Relaxed structures: amorphous Ge13Sb8Te79

A learned potential made each cell by melting and quenching, and DFT then relaxed it at 0 K.

A cell of the glass, with its volume free (Ge13Sb8Te79), relaxed in r2SCAN+rVV10:
100
Lattice="15.2645 0 0 0 15.2645 0 0 0 15.2645" pbc="T T T"
Te 3.79 8.556 0.09
Te 6.58 10.294 0.059
Te 2.765 11.19 0.113
Te 8.746 12.243 0.162
Te 8.234 2.992 0.313
Te 5.461 5.543 0.293
Te 12.594 13.862 0.457
Te 1.143 14.246 0.597
Ge 14.234 6.745 0.937
Te 7.728 6.515 1.514
Te 5.22 14.527 1.594
Te 1.23 5.927 1.933
Te 11.684 11.29 2.077
Ge 11.044 1.481 2.339
Te 13.673 1.465 2.346
Sb 4.855 11.457 2.428
Te 6.795 2.333 2.613
Te 12.455 7.285 2.789
Te 4.805 8.554 2.966
Te 0.657 9.895 3.171
Te 10.641 3.962 3.259
Ge 7.984 4.556 3.281
Ge 13.336 9.706 3.297
Te 3.403 3.083 3.478
Te 9.533 14.995 3.487
Sb 3.198 0.032 3.694
Te 7.555 12.175 3.695
Te 13.662 13.363 4.421
Te 3.165 12.264 4.72
Ge 13.93 0.64 4.821
Te 14.667 4.808 4.76
Te 3.391 7.228 5.005
Te 10.008 11.032 5.047
Ge 1.57 3.447 5.278
Te 8.711 7.856 5.289
Te 5.291 0.41 5.542
Sb 0.848 8.399 5.582
Te 7.418 5.417 5.693
Ge 10.773 14.031 5.706
Ge 10.009 2.961 5.87
Te 12.751 9.817 5.927
Sb 5.848 12.932 6.05
Te 0.933 0.991 6.105
Te 6.674 9.793 6.18
Te 12.006 1.175 6.544
Te 11.373 5.18 6.722
Te 1.761 10.65 7.14
Sb 14.057 12.127 7.066
Te 2.349 4.947 7.338
Te 8.378 14.085 7.255
Ge 13.944 4.352 7.361
Sb 9.133 11.358 7.822
Te 4.794 3.801 7.873
Te 11.55 12.971 8.348
Te 14.504 6.849 8.382
Te 5.199 8.969 8.38
Te 10.663 8.359 8.49
Te 3.66 1.452 8.816
Te 9.241 2.39 9.012
Te 5.092 13.335 9.039
Ge 10.306 4.787 9.125
Te 8.5 6.737 9.267
Te 2.011 13.718 9.286
Te 0.932 9.655 9.76
Te 13.611 10.898 9.878
Te 14.934 2.211 10.077
Te 6.017 10.957 10.1
Te 14.547 14.684 10.123
Te 11.2 1.462 10.883
Te 2.242 2.362 11.04
Te 14.976 5.983 10.965
Te 5.778 5.896 11.092
Te 2.519 6.246 11.132
Sb 11.655 8.866 11.087
Te 11.883 4.994 11.171
Te 10.139 14.214 11.211
Te 2.183 11.806 11.301
Te 9.483 10.702 11.551
Te 3.098 8.72 12.326
Te 7.886 0.201 12.386
Sb 9.285 7.392 12.412
Te 6.509 8.179 12.482
Te 3.963 14.147 12.565
Te 9.267 4.577 12.749
Te 5.248 2.258 12.759
Te 0.161 14.417 12.976
Ge 6.545 4.565 13.264
Te 6.619 13.203 13.449
Te 12.59 12.079 13.558
Te 13.236 0.729 13.766
Ge 10.351 10.765 14.011
Te 14.691 8.429 14.203
Te 0.287 3.339 14.281
Te 1.902 5.585 14.522
Te 13.163 4.85 14.691
Te 3.419 2.346 14.859
Te 10.382 8.344 14.919
Ge 3.44 14.989 14.989
Te 10.074 0.994 15.187
Te 15.135 10.951 15.152

A cell of the glass, with its volume free (Ge13Sb8Te79), relaxed in r2SCAN+rVV10:
100
Lattice="15.1385 0 0 0 15.1385 0 0 0 15.1385" pbc="T T T"
Te 10.365 5.756 0.317
Te 13.117 0.428 0.592
Ge 7.947 10.674 0.707
Sb 6.581 1.722 0.85
Te 1.552 1.184 0.912
Sb 14.9 11.586 0.851
Te 4.548 6.433 1.348
Te 5.626 10.791 1.877
Te 13.765 5.961 1.974
Te 12.314 8.358 2.018
Ge 3.93 2.007 2.222
Te 10.445 3.098 2.255
Te 9.959 11.049 2.346
Te 13.399 13.509 2.402
Te 2.503 12.261 2.465
Te 6.595 14.444 2.544
Te 2.537 8.183 2.59
Te 7.589 7.57 2.901
Te 2.561 4.211 3.017
Te 14.329 9.882 3.132
Sb 1.031 14.597 3.445
Te 6.835 3.363 3.52
Te 10.354 0.755 3.846
Te 14.423 2.172 3.839
Ge 7.719 0.989 4.214
Ge 9.123 9.317 4.158
Te 11.267 4.91 4.332
Te 3.486 0.721 4.556
Ge 4.662 4.945 4.944
Ge 1.621 2.71 4.999
Te 3.316 11.676 5.149
Te 0.435 5.981 5.344
Te 3.706 8.652 5.261
Sb 11.399 8.463 5.412
Te 6.435 7.344 5.466
Te 12.161 11.22 5.478
Te 8.611 13.012 5.592
Te 0.675 12.883 5.835
Te 7.331 10.445 5.866
Te 9.024 4.581 5.988
Sb 12.64 2.056 6.108
Te 7.13 0.036 6.599
Te 13.456 14.523 6.661
Te 5.625 3.139 6.774
Te 2.772 6.038 6.847
Te 13.914 6.889 7.394
Ge 1.79 3.179 7.599
Te 15.01 9.445 7.684
Te 10.78 12.424 7.702
Te 2.4 0.516 7.832
Te 10.756 8.172 8.172
Te 14.336 3.084 8.311
Te 10.347 4.993 8.39
Te 3.922 11.546 8.359
Te 6.424 6.251 8.601
Sb 8.79 10.242 8.814
Te 10.33 2.115 8.864
Ge 14.868 0.436 8.988
Te 1.093 12.277 8.999
Ge 4.789 2.976 9.253
Te 3.804 9.071 9.636
Te 13.058 11.878 9.572
Te 4.715 0.428 9.767
Ge 1.16 8.93 9.931
Te 6.807 12.549 9.862
Te 2.626 4.084 10.139
Te 7.246 8.221 10.4
Te 9.302 13.716 10.537
Te 6.786 4.018 10.65
Te 12.648 14.393 10.666
Te 0.186 6.751 11.047
Te 11.605 2.362 11.337
Te 1.231 1.344 11.432
Te 10.077 11.07 11.4
Te 11.588 5.261 11.534
Te 0.61 10.955 11.479
Te 7.082 1.156 11.677
Te 11.023 8.294 12.076
Ge 6.99 10.849 12.115
Te 4.35 6.974 12.3
Te 14.965 14.307 12.568
Ge 4.817 4.279 12.737
Te 14.772 3.205 12.84
Te 4.276 11.358 12.796
Te 9.066 5.275 12.992
Te 13.494 9.061 13.025
Ge 1.826 6.738 13.168
Te 5.126 0.655 13.543
Te 7.899 12.672 14.086
Te 12.548 11.363 14.322
Te 1.588 4.407 14.423
Te 12.966 5.452 14.442
Te 7.717 8.52 14.414
Te 1.987 13.999 14.608
Te 10.8 14.549 14.632
Te 9.285 1.731 14.657
Te 6.589 4.696 14.785
Sb 4.793 8.796 14.778
Te 1.446 8.702 14.862
Sb 5.127 12.95 14.967

A cell of the glass, with its volume free (Ge13Sb8Te79), relaxed in r2SCAN+rVV10:
100
Lattice="15.305 0 0 0 15.305 0 0 0 15.305" pbc="T T T"
Te 11.516 2.611 0.171
Te 0.252 10.135 0.324
Te 12.298 13.517 0.504
Te 11.806 5.338 0.67
Te 7.508 6.065 0.833
Te 3.127 9.094 0.751
Te 4.009 3.294 1.024
Te 7.073 8.958 1.058
Te 0.264 1.106 1.306
Te 6.163 12.008 1.301
Te 11.543 9.485 1.657
Te 1.916 4.956 1.821
Ge 2.9 0.915 1.91
Ge 9.675 5.606 2.305
Te 9.614 15.272 2.302
Sb 3.624 11.528 2.424
Sb 10.325 12.539 2.354
Te 6.853 3 2.77
Te 0.502 14.005 2.822
Te 14.227 6.505 2.906
Sb 3.347 7.222 3.108
Te 6.646 14.631 3.399
Te 0.772 8.517 3.727
Te 9.457 3.485 3.791
Te 6.242 5.596 3.763
Te 10.045 7.714 3.793
Te 7.08 8.857 3.924
Te 13.022 10.236 3.986
Ge 0.912 4.152 4.345
Te 12.304 12.924 4.411
Te 13.504 1.578 4.495
Te 2.562 1.995 4.587
Te 4.376 9.819 4.602
Te 4.201 13.783 4.615
Ge 0.489 0.369 4.808
Te 8.914 11.304 5.146
Te 12.504 6.084 5.209
Te 1.439 12.025 5.393
Te 6.965 1.152 5.52
Te 2.601 5.699 5.818
Te 5.216 4.732 6.206
Sb 5.973 12.074 6.189
Te 10.021 13.494 6.402
Te 0.827 8.285 6.493
Ge 13.348 2.472 6.915
Te 14.538 10.597 6.978
Te 0.554 14.234 7.007
Te 14.245 4.893 7.086
Te 10.798 2.306 7.389
Te 7.12 9.323 7.375
Te 7.364 14.417 7.464
Te 7.988 5.3 7.613
Te 10.808 5.211 7.803
Te 10.72 8.437 7.833
Te 3.456 0.852 8.085
Te 3.794 11.918 8.151
Te 14.831 1.359 8.717
Te 4.657 9.005 8.677
Te 13.215 8.775 8.873
Te 7.651 2.801 8.995
Te 12.601 13.448 9.147
Te 4.94 2.747 9.553
Te 5.162 6.342 9.778
Te 7.877 11.549 9.844
Te 1.553 8.663 9.965
Te 1.311 4.277 10.085
Sb 12.229 0.79 10.261
Ge 5.365 12.189 10.277
Te 9.45 8.5 10.367
Ge 3.052 15.192 10.492
Te 1.32 13.167 10.589
Ge 2.673 6.391 10.806
Ge 14.429 5.807 10.854
Te 5.625 14.691 11.065
Te 9.314 0.308 11.222
Te 11.607 11.911 11.166
Te 12.444 3.97 11.327
Ge 9.275 13.048 11.541
Te 11.617 7.88 11.969
Te 2.295 1.772 12.165
Te 9.107 4.545 12.23
Ge 5.676 6.557 12.394
Te 4.562 10.818 12.392
Te 0.52 9.486 12.468
Ge 2.074 11.627 12.552
Te 13.547 0.127 12.709
Te 6.49 4.171 12.978
Te 7.362 8.47 12.993
Te 3.23 6.577 13.344
Ge 13.202 2.597 13.403
Te 15.034 6.2 13.488
Sb 9.681 6.802 13.881
Sb 5.633 13.768 13.928
Te 8.644 12.51 14.079
Te 3.002 15.15 14.166
Te 0.136 3.579 14.321
Sb 9.427 15.244 14.654
Te 6.748 0.934 14.755
Te 12.797 10.995 14.77
Te 1.45 12.666 14.881

A cell of the glass, with its volume free (Ge13Sb8Te79), relaxed in r2SCAN+rVV10:
100
Lattice="15.2975 0 0 0 15.2975 0 0 0 15.2975" pbc="T T T"
Ge 7.171 3.138 0.216
Te 15.21 4.852 0.23
Te 13.297 15.089 0.229
Te 8.352 11.169 0.442
Sb 10.992 13.342 0.374
Te 2.282 13.942 0.579
Te 7.45 0.422 0.719
Te 0.989 7.243 1.138
Te 12.276 2.056 1.5
Te 10.825 7.127 1.583
Sb 15.145 12.742 1.596
Te 7.355 7.595 1.948
Te 12.113 11.126 1.86
Sb 3.586 5.303 2.062
Te 1.656 2.23 2.235
Te 10.194 4.504 2.299
Te 4.669 7.89 2.573
Te 1.716 10.762 2.614
Te 9.632 14.486 2.62
Te 6 3.732 2.699
Sb 4.386 1.369 2.782
Te 5.459 12.277 2.804
Ge 8.083 12.257 2.794
Te 14.262 4.928 3.542
Te 14.763 7.716 3.497
Te 11.548 7.988 4.218
Te 14.543 13.913 4.45
Te 13.581 1.228 4.722
Te 8.986 10.854 4.802
Ge 12.304 12.274 4.8
Ge 10.448 4.663 4.92
Te 2.553 5.511 4.887
Ge 1.505 3 5.163
Ge 5.183 13.324 5.194
Te 1.97 11.462 5.279
Te 7.246 14.943 5.319
Te 9.202 6.91 5.357
Te 2.777 14.332 5.4
Te 3.984 1.814 5.558
Te 9.112 2.617 5.699
Te 12.93 4.535 5.899
Te 5.799 7.657 6.071
Te 5.02 5.002 6.247
Te 13.923 10.572 6.248
Ge 8.779 13.017 6.285
Te 11.182 13.817 6.817
Te 5.367 11.346 6.906
Te 2.229 8.605 7.21
Ge 14.289 1.252 7.272
Te 12.199 8.65 7.27
Te 0.782 3.069 7.768
Te 7.889 4.315 7.762
Te 14.77 14.115 8.026
Te 10.015 10.252 8.146
Te 7.496 12.407 8.481
Te 12.122 1.902 8.677
Te 5.672 0.801 8.807
Te 2.334 6.275 8.806
Te 5.938 8.399 8.763
Te 1.019 10.298 8.998
Sb 8.228 1.925 9.207
Te 8.58 8.166 9.514
Te 14.991 6.334 9.577
Te 4.196 12.847 9.718
Ge 2.052 0.429 9.901
Te 11.052 5.409 10.02
Te 10.158 13.733 10.108
Ge 13.266 14.843 10.144
Te 3.664 2.76 10.302
Te 6.632 5.557 10.35
Te 3.037 10.548 10.836
Sb 13.089 3.473 10.898
Te 12.017 7.753 11.031
Te 13.839 11.996 11.083
Te 15.243 0.865 11.61
Te 7.766 3.343 11.649
Sb 5.589 1.042 11.79
Te 11.215 11.875 12.001
Te 3.429 14.375 11.961
Ge 0.438 6.177 12.059
Ge 3.929 6.343 12.139
Te 7.421 11.98 12.229
Te 8.451 14.651 12.204
Te 11.374 1.686 12.363
Te 2.141 4.147 12.481
Te 5.986 9.03 12.867
Te 1.913 8.07 12.983
Te 0.08 13.329 12.955
Te 10.163 8.626 13.057
Te 13.568 5.849 13.493
Te 9.12 6.18 13.764
Te 5.08 5.443 14.47
Te 4.364 10.492 14.541
Te 10.838 3.154 14.591
Te 0.261 10.858 14.587
Ge 6.892 7.264 14.682
Te 12.909 9.899 14.698
Sb 6.213 12.69 14.669
Te 5.081 1.561 14.754
Te 1.504 1.134 14.968

A cell of the glass, with its volume free (Ge13Sb8Te79), relaxed in r2SCAN+rVV10:
100
Lattice="15.2868 0 0 0 15.2868 0 0 0 15.2868" pbc="T T T"
Ge 0.63 4.508 0.017
Te 8.83 8.432 0.063
Te 13.053 9.34 0.105
Te 9.589 4.087 0.327
Te 14.88 1.655 0.42
Te 3.397 3.816 0.683
Sb 4.263 7.129 0.871
Te 10.571 6.46 1.442
Te 5.225 1.868 1.615
Ge 0.301 8.072 1.574
Te 9.354 11.509 1.603
Te 6.044 13.434 1.801
Te 8.518 0.413 1.853
Te 0.799 13.01 2.075
Te 2.861 14.871 2.235
Sb 12.206 1.51 2.252
Te 14.963 5.471 2.362
Te 4.611 11.062 2.501
Te 1.131 1.735 2.733
Te 6.906 7.318 2.809
Ge 9.637 13.665 3.046
Te 2.794 8.2 3.094
Te 11.267 9.963 3.095
Te 12.248 14.086 3.262
Te 9.843 2.642 3.518
Sb 2.228 5.506 3.867
Sb 7.041 9.971 3.852
Te 14.027 8.581 3.969
Ge 6.134 14.199 4.335
Te 5.711 1.605 4.468
Te 13.692 2.547 4.54
Te 5.543 5.642 4.75
Te 11.776 4.536 4.78
Te 15.106 10.949 4.829
Te 8.483 13.523 5.421
Te 9.961 9.547 5.599
Te 4.286 12.821 5.621
Te 3.082 2.096 5.71
Te 9.483 6.844 6.032
Te 0.825 6.409 6.105
Te 5.809 9.419 6.317
Sb 12.326 15.193 6.285
Te 11.471 12.432 6.408
Ge 6.887 7.033 6.533
Te 15.021 14.315 6.664
Te 9.241 3.453 7.031
Te 4.566 4.015 7.275
Ge 15.104 10.239 7.343
Te 0.613 3.119 7.396
Ge 2.971 7.168 7.54
Te 7.264 1.595 7.622
Te 5.356 13.748 7.975
Te 13.514 8.321 8.058
Te 2.261 9.835 8.129
Te 3.138 0.004 8.722
Te 14.463 12.375 8.783
Te 6.434 5.984 8.97
Te 12.359 1.132 9.072
Te 10.931 12.19 9.124
Sb 15.207 1.006 9.218
Ge 8.838 4.629 9.323
Ge 10.55 8.916 9.384
Te 7.784 9.265 9.387
Te 8.183 12.1 9.411
Sb 2.507 3.718 9.526
Te 8.765 0.305 9.561
Ge 14.514 5.344 9.947
Te 1.838 6.413 9.93
Te 10.72 6.221 10.196
Te 2.242 13.213 10.364
Te 13.806 9.767 10.647
Te 8.719 2.742 11.189
Te 4.567 10.425 11.15
Te 1.831 10.066 11.312
Te 0.222 3.123 11.379
Te 13.041 14.682 11.496
Te 4.978 4.255 11.671
Te 4.618 1.422 11.822
Ge 7.854 8.229 11.932
Te 10.899 10.131 11.994
Te 14.076 6.833 12.252
Te 5.157 8.111 12.531
Te 9.879 14.295 12.534
Te 3.746 13.66 12.687
Te 12.816 1.916 12.872
Te 8.829 5.223 13.1
Te 8.341 10.535 13.209
Ge 14.039 10.751 13.34
Te 7.305 13.879 13.521
Te 1.887 0.144 13.809
Te 6.454 1.213 13.905
Sb 11.205 7.686 13.996
Te 6.093 4.879 14.118
Te 13.481 4.855 14.107
Te 1.376 10.836 14.158
Te 13.338 13.257 14.197
Te 1.935 6.753 14.359
Te 10.601 0.927 14.517
Ge 0.612 13.354 14.776
Te 5.077 9.672 15.112

A cell of the glass, with its volume free (Ge13Sb8Te79), relaxed in r2SCAN+rVV10:
100
Lattice="15.2834 0 0 0 15.2834 0 0 0 15.2834" pbc="T T T"
Te 0.082 10.119 0.005
Te 10.742 9.3 0.196
Te 12.502 1.879 0.42
Te 7.715 5.933 0.394
Te 1.11 2.371 0.534
Te 5.876 14.738 0.639
Ge 6.17 12.101 0.757
Ge 1.457 4.956 0.874
Te 6.691 8.326 1.286
Te 9.929 0.945 1.395
Te 8.752 11.903 1.385
Ge 1.421 8.239 1.643
Te 1.553 13.842 1.81
Te 14.762 6.289 1.935
Te 3.799 5.377 2.065
Ge 0.293 11.587 2.222
Te 4.408 10.842 2.306
Te 5.766 2.57 2.444
Te 11.981 8.728 2.665
Te 10.706 6.243 2.816
Te 7.306 0.293 3.154
Te 13.192 12.239 3.184
Te 0.746 2.603 3.367
Te 7.195 4.717 3.607
Ge 7.698 8.978 3.684
Te 12.429 3.581 3.841
Te 13.711 0.98 3.865
Te 1.319 9.876 3.862
Sb 9.804 2.463 4.34
Sb 4.794 12.91 4.411
Te 8.493 11.429 4.538
Te 2.08 13.857 4.526
Te 10.832 15.001 4.484
Ge 3.167 4.692 4.569
Te 5.378 8.862 4.91
Te 3.407 1.957 5.025
Te 9.028 7.094 5.018
Te 0.956 6.236 5.095
Te 13.512 7.692 5.365
Te 14.088 11.807 5.79
Te 5.456 5.213 5.867
Te 5.866 2.257 6.579
Te 4.13 11.22 6.58
Te 14.532 0.303 6.652
Te 6.208 14.702 6.703
Te 12.509 9.777 6.827
Te 9.239 3.475 6.896
Te 11.475 13.661 6.942
Sb 12.292 5.238 7.049
Te 1.342 2.197 7.076
Te 7.042 8.352 7.142
Te 8.233 10.865 7.307
Ge 1.363 6.446 7.643
Te 2.487 13.11 7.895
Te 3.293 4.857 8.304
Te 1.85 8.898 8.275
Te 10.48 6.975 8.395
Te 11.576 2.773 8.476
Ge 4.635 14.272 8.771
Te 9.41 14.384 8.765
Te 14.464 5.665 8.959
Te 14.389 2.49 9.602
Te 7.084 5.682 9.737
Te 13.134 12.479 9.7
Te 14.837 14.9 9.723
Te 3.934 1.191 9.957
Te 9.973 9.893 10.097
Te 6.171 12.705 10.18
Te 7.751 3.037 10.27
Te 14.066 8.435 10.404
Te 5.321 8.787 10.661
Ge 10.911 13.604 10.761
Te 2.58 5.341 11.044
Sb 2.528 8.458 11.037
Sb 11.428 7.564 11.09
Te 11.467 4.444 11.741
Te 2.173 11.435 11.823
Te 13.789 10.849 11.861
Te 11.507 0.533 11.977
Sb 5.506 6.25 12.026
Te 7.819 0.23 12.079
Ge 5.318 0.903 12.144
Te 9.583 11.809 12.109
Ge 4.624 12.28 12.194
Te 14.178 3.29 12.301
Te 1.3 1.676 12.675
Sb 8.192 3.029 13.018
Te 8.273 6.445 13.008
Te 5.356 3.05 13.628
Te 3.974 14.422 13.622
Te 0.179 14.593 13.636
Te 6.052 10.706 13.748
Te 1.509 6.365 13.89
Te 12.668 7.911 14.027
Ge 12.977 15.203 14.076
Te 3.636 8.218 14.239
Te 12.096 5.202 14.373
Ge 2.646 10.795 14.524
Sb 9.618 13.941 14.883
Te 12.257 12.893 15.051
